Relaxed structures: amorphous Zn50Ga41Hf9 oxide

A learned potential made each cell by melting and quenching, and DFT then relaxed it at 0 K.

A cell of the glass, with its volume free (Ga18Hf4O57Zn22), relaxed in r2SCAN+rVV10:
101
Lattice="10.5934 0 0 0 10.5934 0 0 0 10.5934" pbc="T T T"
Zn 7.068 1.029 0.04
Hf 1.283 8.953 0.034
O 9.874 8.632 0.147
O 0.792 3.668 0.354
O 5.021 7.033 0.483
Ga 0.938 5.524 0.559
O 0.747 0.763 0.66
O 3.762 3.813 0.678
Ga 2.008 2.286 0.756
O 9.745 5.825 0.911
Ga 4.959 8.888 0.894
O 8.599 0.096 1.079
O 3.726 1.171 1.296
Zn 3.926 5.683 1.29
Ga 8.284 8.798 1.337
Zn 7.957 3.901 1.424
O 6.602 2.265 1.631
Ga 4.756 2.664 1.802
O 2.134 5.922 1.812
Ga 10.038 0.862 1.979
O 1.475 9.196 2.001
O 6.531 8.669 2.134
Zn 6.33 6.759 2.318
O 9.255 2.536 2.493
O 4.02 9.306 2.453
O 7.608 5.379 2.571
O 1.875 2.292 2.666
Ga 9.294 6.179 2.693
O 9.216 8.003 2.838
Hf 2.496 0.234 2.887
Ga 7.62 1.89 3.247
O 4.563 6.489 3.187
O 4.958 3.67 3.301
Zn 0.359 3.177 3.438
O 0.259 0.358 3.559
Zn 1.908 5.48 3.633
Zn 0.257 8.868 3.617
Zn 5.755 9.899 3.585
O 7.5 0.138 3.685
O 10.523 5.168 3.685
Ga 3.634 8.091 3.809
O 4.313 0.769 4.1
O 2.034 7.325 4.205
Ga 4.573 5.079 4.45
O 2.392 9.838 4.596
Zn 5.266 2.331 4.725
O 7.171 2.751 4.764
O 2.901 4.564 4.96
O 4.838 8.774 5.083
Zn 0.355 1.137 5.393
O 0.405 3.162 5.451
O 10.506 8.503 5.544
Zn 7.801 10.273 5.507
Ga 10.457 4.902 5.64
O 5.768 5.59 5.726
Zn 7.282 4.362 5.778
O 8.781 5.51 5.869
Ga 1.552 7.718 5.943
Hf 3.719 10.538 6.034
Zn 5.847 7.463 6.209
O 9.415 0.431 6.343
Zn 8.961 7.348 6.31
O 7.471 8.529 6.296
O 2.006 1.166 6.439
O 4.372 2.295 6.423
Zn 2.595 3.248 6.376
O 1.004 6.051 6.538
O 6.142 0.248 6.561
O 2.742 8.689 6.913
Zn 10.357 9.556 7.265
O 7.206 3.019 7.469
Ga 5.694 1.717 7.573
Zn 8.648 1.668 7.592
Zn 6.852 9.496 8.018
O 4.087 0.08 8.082
O 2.8 4.232 8.142
O 9.584 7.985 8.057
O 5.563 7.924 8.247
Zn 1.505 1.192 8.315
Zn 1.508 5.606 8.335
Zn 3.789 8.698 8.491
O 10.269 1.954 8.679
O 7.695 5.871 8.745
O 7.904 0.316 8.917
Ga 7.089 4.131 8.949
O 10.271 5.1 8.905
O 0.798 10.017 8.889
O 5.356 2.171 9.367
Ga 4.004 3.596 9.377
O 5.456 4.875 9.407
O 2.736 1.92 9.628
Ga 6.157 6.718 9.558
Hf 9.314 6.868 9.609
Ga 10.052 3.458 9.656
Zn 9.665 0.056 9.781
Ga 4.123 0.589 9.92
O 1.269 6.959 9.912
O 8.24 3.322 10.212
O 3.301 9.277 10.307
O 7.6 7.609 10.545
O 5.678 10.259 10.493

A cell of the glass, with its volume free (Ga18Hf4O57Zn22), relaxed in r2SCAN+rVV10:
101
Lattice="10.5711 0 0 0 10.5711 0 0 0 10.5711" pbc="T T T"
Zn 7.569 0.018 0.01
O 1.236 0.244 0.141
O 4.093 6.881 0.055
O 1.739 8.239 0.09
Ga 7.839 2.657 0.436
O 6.269 1.63 0.561
O 6.708 8.727 0.645
Ga 0.361 1.75 0.719
Ga 9.264 5.491 0.824
Hf 2.181 6.35 0.883
O 7.956 6.748 1.05
Zn 6.346 5.404 1.181
Zn 2.475 9.85 1.25
O 9.248 1.893 1.403
O 7.914 4.2 1.429
Zn 5.07 7.973 1.407
Ga 3.058 3.156 1.619
O 9.865 8.896 1.637
O 4.332 9.724 1.652
O 0.221 5.74 1.801
O 3.209 4.936 1.929
O 1.288 2.708 1.988
Ga 8.067 8.571 2.001
O 7.588 10.511 2.082
Hf 5.538 0.632 2.312
O 3.959 1.907 2.642
O 5.525 6.383 2.653
O 2.11 7.203 2.829
Ga 8.518 1.295 3.057
O 1.826 10.277 3.092
O 6.779 2.194 3.309
Zn 0.036 9.509 3.35
Zn 0.429 3.426 3.527
Zn 7.708 3.819 3.516
Ga 0.506 6.452 3.542
Zn 3.663 6.02 3.649
O 7.553 8.254 3.762
Zn 2.603 1.288 4.076
O 9.293 2.715 4.096
O 8.212 5.498 4.073
Ga 6.747 6.612 4.074
Zn 2.61 8.811 4.107
O 5.848 10.479 4.133
O 9.279 0.077 4.296
O 10.515 7.877 4.513
O 0.417 5.009 4.72
O 3.975 7.722 4.751
O 3.185 4.808 5.042
Zn 5.683 1.679 5.054
O 1.34 2.447 5.091
Hf 7.464 9.808 5.203
Zn 10.149 1.531 5.495
O 3.798 0.9 5.612
Zn 9.194 5.053 5.744
O 1.59 9.488 5.741
O 6.131 6.329 5.785
Ga 1.751 4.127 6.019
O 5.519 3.185 6.22
O 7.364 0.902 6.299
Zn 4.669 4.877 6.281
Ga 4.71 7.697 6.409
O 6.236 8.811 6.509
Hf 0.133 8.289 6.56
O 8.889 9.145 6.585
Ga 2.825 10.362 6.752
O 9.362 6.581 6.992
Zn 7.544 7.296 6.968
O 8.292 3.939 7.109
Zn 3.944 2.196 7.187
O 10.018 1.402 7.414
Zn 6.921 2.449 7.396
O 2.948 3.803 7.541
O 0.429 4.289 7.514
O 4.241 6.32 7.629
O 1.289 6.997 7.615
O 3.848 9.045 7.668
Zn 8.638 10.567 7.948
O 2.417 1.046 8.012
Zn 5.59 10.082 8.043
Ga 9.657 3.117 8.239
O 5.374 1.415 8.34
O 0.708 9.435 8.322
Ga 10.543 6.005 8.524
Ga 0.764 0.703 8.731
Zn 2.369 8.19 8.738
Zn 7.54 4.788 8.751
O 6.82 6.683 8.773
O 7.223 9.553 8.917
Ga 1.976 3.722 9.101
O 8.054 2.585 9.207
Ga 5.027 6.104 9.234
O 0.493 2.554 9.568
O 9.347 4.937 9.612
O 9.604 7.625 9.613
O 9.443 0.061 9.831
Zn 5.028 2.543 9.847
Ga 7.752 7.89 9.847
O 1.477 5.372 9.859
O 5.831 4.541 9.958
O 3.235 2.985 10.351
Ga 10.532 9.117 10.367

A cell of the glass, with its volume free (Ga18Hf4O57Zn22), relaxed in r2SCAN+rVV10:
101
Lattice="10.6707 0 0 0 10.6707 0 0 0 10.6707" pbc="T T T"
Ga 1.66 4.374 0.054
O 4.865 8.174 0.054
Zn 8.759 8.891 0.092
O 4.111 0.41 0.272
Ga 4.259 6.302 0.446
O 2.683 2.985 0.843
O 9.949 7.267 0.89
O 7.034 9.94 0.946
O 8.18 4.68 1.09
Zn 1.107 8.027 1.147
O 9.446 1.731 1.241
Ga 9.84 5.401 1.214
O 6.603 1.632 1.629
Ga 5.886 8.583 1.676
O 0.728 4.622 1.822
O 9.452 9.685 1.933
O 7.199 7.362 2.007
Ga 8.184 0.539 2.053
O 2.113 9.561 2.103
Zn 3.521 0.203 2.16
O 4.403 6.718 2.247
Ga 8.953 7.928 2.535
Ga 2.323 2.891 2.692
Zn 7.362 5.476 2.666
Zn 0.499 10.488 2.742
Zn 5.729 2.596 2.938
Zn 10.025 2.576 2.914
O 4.751 9.421 2.897
O 1.063 1.639 2.968
O 1.385 7.122 2.963
Zn 3.158 8.047 2.957
O 9.295 6.125 3.191
O 3.847 1.853 3.272
O 6.074 4.401 3.521
Ga 0.871 5.39 3.592
Zn 4.259 5.388 3.642
O 8.645 1.311 3.705
O 2.568 4.429 3.707
O 10.386 3.954 4.23
O 8.568 8.299 4.317
O 0.314 9.746 4.52
O 6.606 10.419 4.644
Zn 1.286 8.164 4.739
Ga 4.896 9.595 4.774
O 5.754 2.301 5.064
Ga 9.149 6.705 5.105
O 3.263 8.163 5.062
Ga 7.497 1.273 5.158
Ga 3.936 1.846 5.218
O 0.353 6.466 5.278
O 4.86 5.644 5.475
O 3.756 0.089 5.67
Hf 6.405 4.234 5.659
Ga 7.575 9.073 5.665
Ga 9.829 3.271 5.807
O 7.941 5.507 5.801
O 5.828 8.384 5.848
O 8.058 2.855 6.001
Ga 10.387 10.593 5.974
O 0.155 1.693 6.16
O 2.898 2.758 6.41
O 8.507 10.663 6.42
Hf 4.298 7.208 6.624
O 8.611 7.848 6.787
Zn 1.071 5.713 6.861
Zn 2.714 10.06 7.152
O 0.103 4.038 7.256
O 0.744 9.75 7.293
O 5.548 3.998 7.401
O 2.852 5.97 7.445
Zn 3.691 4.213 7.59
Zn 7.512 6.445 7.638
Hf 1.332 2.336 7.725
O 5.691 6.979 8.067
Zn 10.004 8.344 8.051
O 3.504 8.586 8.133
Zn 8.159 0.25 8.362
O 0.233 6.691 8.397
O 2.523 0.851 8.682
Zn 9.782 5.127 8.683
O 7.916 4.947 8.815
O 6.306 10.188 8.911
Zn 2.056 7.259 8.983
O 0.042 1.671 9.148
O 2.39 3.566 9.053
Zn 6.262 3.905 9.184
Ga 6.054 8.382 9.2
O 9.459 9.786 9.237
Zn 0.643 10.442 9.323
O 7.835 1.832 9.546
O 5.1 2.415 9.657
O 7.661 7.654 9.743
Ga 3.345 2.016 10.012
Zn 3.397 9.521 9.993
O 1.567 8.885 10.109
Ga 9.468 2.475 10.266
O 10.434 4.188 10.263
Hf 6.176 0.929 10.451
Zn 7.332 5.95 10.549
O 5.534 5.19 10.553
O 2.478 6.09 10.597

A cell of the glass, with its volume free (Ga18Hf4O57Zn22), relaxed in r2SCAN+rVV10:
101
Lattice="10.7511 0 0 0 10.7511 0 0 0 10.7511" pbc="T T T"
O 6.492 7.425 0.032
O 9.149 7.254 0.09
O 1.809 1.148 0.216
O 10.528 3.634 0.193
Ga 4.437 4.433 0.204
O 2.711 3.679 0.264
O 1.162 6.227 0.423
O 7.416 10.223 0.455
O 4.307 0.419 0.624
Zn 4.689 7.138 0.571
O 0.748 9.086 0.566
O 8.325 2.273 0.755
Hf 2.62 9.898 0.881
Ga 8.795 4.098 1.02
Zn 7.762 8.379 1.149
Zn 10.594 10.668 1.319
O 3.616 8.335 1.531
Ga 7.903 0.771 1.728
O 4.598 5.394 1.765
Zn 1.484 2.064 1.918
O 7.073 4.375 2.01
Zn 0.759 6.016 2.311
O 9.73 4.896 2.503
O 1.578 10.715 2.456
Zn 4.467 1.101 2.553
O 9.276 0.01 2.72
O 6.405 1.277 2.713
O 3.127 2.508 3.013
O 8.077 8.225 2.994
Zn 3.445 4.393 3.076
Ga 6.025 5.561 3.107
Ga 6.77 3.022 3.244
Zn 8.909 6.484 3.404
Zn 3.566 7.621 3.401
O 0.619 2.881 3.474
O 2.304 5.83 3.474
O 10.642 7.374 3.48
O 5.403 7.187 3.643
Zn 9.758 9.111 3.721
O 8.379 2.518 3.937
O 4.162 10.511 3.865
Ga 9.806 3.663 3.986
O 5.346 3.949 4.115
Zn 2.24 10.112 4.197
O 7.459 5.605 4.364
Zn 6.767 8.231 4.438
Ga 2.026 2.578 4.709
Zn 1.298 6.937 4.835
O 2.516 8.368 4.782
Zn 7.723 0.806 4.862
O 1.476 0.84 5.284
Ga 4.987 0.122 5.435
O 6.581 9.806 5.538
O 6.088 1.602 5.609
O 9.562 4.592 5.6
O 10.275 9.374 5.676
O 3.581 2.239 5.826
Ga 5.26 3.247 5.949
O 8.18 7.58 5.917
O 1.403 3.655 6.143
Ga 10.683 0.355 6.208
O 9.032 1.106 6.244
Hf 7.848 5.539 6.309
O 0.507 6.504 6.517
O 7.037 3.724 6.811
O 3.776 10.389 6.793
O 4.404 4.619 6.956
Ga 2.607 1.062 7.06
Ga 0.045 4.565 7.072
Hf 9.817 7.947 7.078
Ga 8.298 2.42 7.345
Zn 6.932 9.02 7.285
Zn 2.767 3.784 7.542
O 3.587 7.435 7.649
O 0.936 0.483 7.743
O 6.548 6.484 7.808
O 9.13 6.082 7.91
O 9.84 3.21 8.049
Ga 4.776 6.058 8.018
Zn 1.812 6.853 7.966
Ga 3.898 9.177 8.179
O 8.502 8.831 8.423
O 3.163 2.116 8.499
O 1.401 4.961 8.537
O 0.447 8.127 8.713
O 5.64 9.411 8.702
O 7.606 1.459 8.768
Zn 0.86 10.156 9.308
Zn 8.393 10.521 9.414
Hf 7.792 6.499 9.53
O 2.799 9.633 9.574
Zn 10.121 2.195 9.71
O 4.362 5.842 9.8
Zn 6.983 2.745 10.067
O 10.078 0.344 10.181
O 7.818 4.646 10.187
Ga 3.393 1.923 10.309
Ga 1.227 4.577 10.355
Zn 5.665 10.218 10.406
O 5.134 2.824 10.512
Ga 0.143 7.595 10.491

A cell of the glass, with its volume free (Ga18Hf4O57Zn22), relaxed in r2SCAN+rVV10:
101
Lattice="10.5716 0 0 0 10.5716 0 0 0 10.5716" pbc="T T T"
O 7.639 0.795 0.071
Ga 2.279 2.069 0.247
O 8.93 3.3 0.23
O 4.692 5.613 0.179
Ga 1.23 9.915 0.508
O 5.83 2.777 0.709
O 1.242 8.102 0.913
O 2.572 0.511 1.145
Ga 7.04 8.493 1.14
O 10.467 0.333 1.194
O 10.479 5.215 1.243
O 2.87 3.447 1.305
Zn 6.437 5.407 1.316
Zn 4.182 7.176 1.407
Ga 4.317 10.43 1.548
O 8.846 8.255 1.608
Zn 1.839 5.066 1.664
Hf 6.913 1.303 1.817
O 6.022 7.236 1.879
Ga 9.106 3.844 1.991
O 6.24 9.916 2.045
Ga 9.46 6.609 2.099
Ga 4.486 3.18 2.155
O 8.134 5.384 2.361
O 3.596 8.956 2.455
Zn 9.645 9.831 2.5
O 4.888 1.383 2.654
O 2.896 6.296 2.733
O 7.748 2.807 2.888
O 5.474 4.578 2.858
Zn 1.692 7.855 2.911
O 8.311 0.39 3.312
O 10.352 3.306 3.3
O 10.488 6.561 3.682
O 0.405 9.111 3.794
O 3.427 3.499 3.927
Zn 1.601 2.722 4.085
Ga 4.33 8.85 4.141
Zn 9.036 2.008 4.244
Zn 7.159 9.694 4.185
Zn 6.848 3.981 4.253
Hf 4.126 5.474 4.255
O 2.347 0.997 4.59
O 5.137 7.279 4.583
Zn 4.31 1.633 4.737
Ga 10.178 4.946 4.676
O 8.102 8.194 4.921
O 5.387 10.174 4.871
Ga 9.937 8.036 5.124
Ga 1.527 10.035 5.074
O 8.435 4.63 5.177
O 2.807 8.707 5.185
O 6.047 2.384 5.538
O 0.737 3.761 5.552
O 5.68 5.002 5.59
O 2.832 5.885 5.712
Zn 6.714 6.954 5.678
O 8.942 1.812 6.126
O 10.086 6.463 6.201
O 0.285 9.374 6.339
O 3.626 2.871 6.609
Zn 2.32 4.292 6.579
Zn 3.246 7.495 6.69
Ga 7.246 1.647 6.776
Zn 5.373 9.767 6.778
Ga 5.27 3.751 6.916
Zn 8.364 5.198 6.997
Zn 10.338 2.82 7.068
O 1.104 1.378 7.401
O 6.935 -0.001 7.465
O 3.811 0.085 7.591
O 7.133 6.593 7.561
Ga 2.879 1.636 7.745
Ga 0.554 6.324 7.667
O 4.748 8.187 7.774
O 1.072 4.554 8.027
Ga 0.461 10.281 7.966
O 4.618 5.09 8.129
O 1.88 7.463 8.117
O 6.383 2.745 8.191
O 9.119 3.953 8.276
O 9.59 10.489 8.995
Hf 5.495 6.621 9.104
Ga 3.76 9.493 9.07
Zn 7.701 10.065 9.137
O 10.111 6.493 9.246
Zn 8.329 7.028 9.211
O 1.817 9.888 9.294
O 3.452 2.43 9.371
Zn 7.449 3.722 9.562
Zn 5.384 1.706 9.665
Zn 3.546 4.432 9.72
Hf 10.526 4.436 9.803
O 7.004 8.338 9.832
O 7.145 5.595 9.97
Ga 1.976 7.252 9.973
O 0.708 2.576 10.106
O 3.777 7.88 10.098
O 1.906 5.424 10.261
O 4.81 10.502 10.277
Zn 9.585 1.361 10.37

A cell of the glass, with its volume free (Ga18Hf4O57Zn22), relaxed in r2SCAN+rVV10:
101
Lattice="10.6096 0 0 0 10.6096 0 0 0 10.6096" pbc="T T T"
Zn 6.784 1.557 0.078
Zn 6.982 8.255 0.113
Zn 4.205 8.982 0.15
O 7.399 10.322 0.256
O 6.658 6.297 0.36
O 0.02 0.257 0.472
Hf 10.506 2.322 0.503
O 1.953 2.34 0.624
Zn 4.641 5.962 0.556
O 4.499 4.081 0.664
O 9.318 4.065 0.802
Ga 7.513 4.718 0.794
Ga 10.271 5.65 0.803
O 3.415 7.354 0.888
O 3.07 10.327 0.911
O 0.744 8.319 1.439
Ga 1.342 10.075 1.462
Ga 3.335 3.102 1.639
Ga 9.479 8.352 1.591
O 1.218 5.298 1.693
O 5.887 8.83 1.751
Ga 1.964 6.987 1.895
O 7.329 1.721 2.045
O 9.18 6.586 1.977
O 4.424 1.687 2.145
Ga 7.155 10.304 2.159
O 7.319 4.25 2.534
O 10.319 2.275 2.627
O 8.689 9.442 2.828
Zn 3.55 0.185 3.043
O 4.659 6.026 3.021
Ga 8.593 2.979 3.129
O 2.594 3.727 3.23
Zn 0.686 4.063 3.23
Ga 5.366 7.781 3.177
Ga 5.863 1.928 3.303
O 1.546 10.34 3.3
O 6.311 0.183 3.798
O 2.068 6.934 3.76
Zn 6.233 5.075 3.879
Zn 8.869 6.301 3.895
Ga 3.191 5.45 3.958
O 6.872 7.011 4.041
O 9.654 4.506 4.064
O 4.192 8.977 4.052
Zn 0.289 0.964 4.216
O 5.364 3.329 4.372
Zn 2.276 8.708 4.553
Zn 8.258 9.028 4.727
O 8.135 2.34 4.79
O 3.951 0.953 4.863
Zn 3.064 2.628 4.999
Ga 5.198 10.177 5.263
O 9.346 7.5 5.353
O 9.551 10.55 5.45
O 3.195 4.548 5.494
O 1.189 2.047 5.584
O 6.645 9.068 5.814
Zn 9.01 4.031 5.875
O 7.108 4.858 5.892
Zn 6.365 6.942 6.002
Ga 6.123 3.301 6.081
O 1.681 9.48 6.205
Ga 8.279 1.127 6.332
O 6.493 1.582 6.646
O 4.501 6.807 6.553
Ga 10.532 9.693 6.788
O 9.393 2.459 7.133
Ga 9.197 6.956 7.124
O 4.616 10.072 7.118
Hf 3.529 5.158 7.348
O 9.751 5.206 7.36
O 4.82 3.457 7.465
Hf 0.913 2.117 7.555
Ga 2.815 10.018 7.57
O 7.438 7.162 7.719
Zn 4.899 1.354 7.792
O 2.017 3.778 7.798
Zn 6.582 9.228 7.795
O 1.96 6.315 7.863
O 8.112 10.437 7.874
O 10.162 8.327 7.952
O 0.146 0.299 8.236
O 2.696 1.148 8.233
Zn 4.245 7.671 8.284
Ga 0.683 5.001 8.448
Zn 8.717 3.244 8.789
Zn 6.645 5.964 8.94
O 4.674 5.713 9.046
Zn 1.16 7.729 8.981
O 2.752 8.818 8.977
O 0.116 3.277 9.278
O 5.571 8.598 9.388
Zn 5.126 3.625 9.48
O 7.16 4.058 9.617
Hf 9.141 10.315 9.583
O 5.106 1.634 9.732
O 0.189 6.218 9.797
O 8.779 1.699 10.074
Zn 3.222 1.177 10.194
O 8.983 8.458 10.443
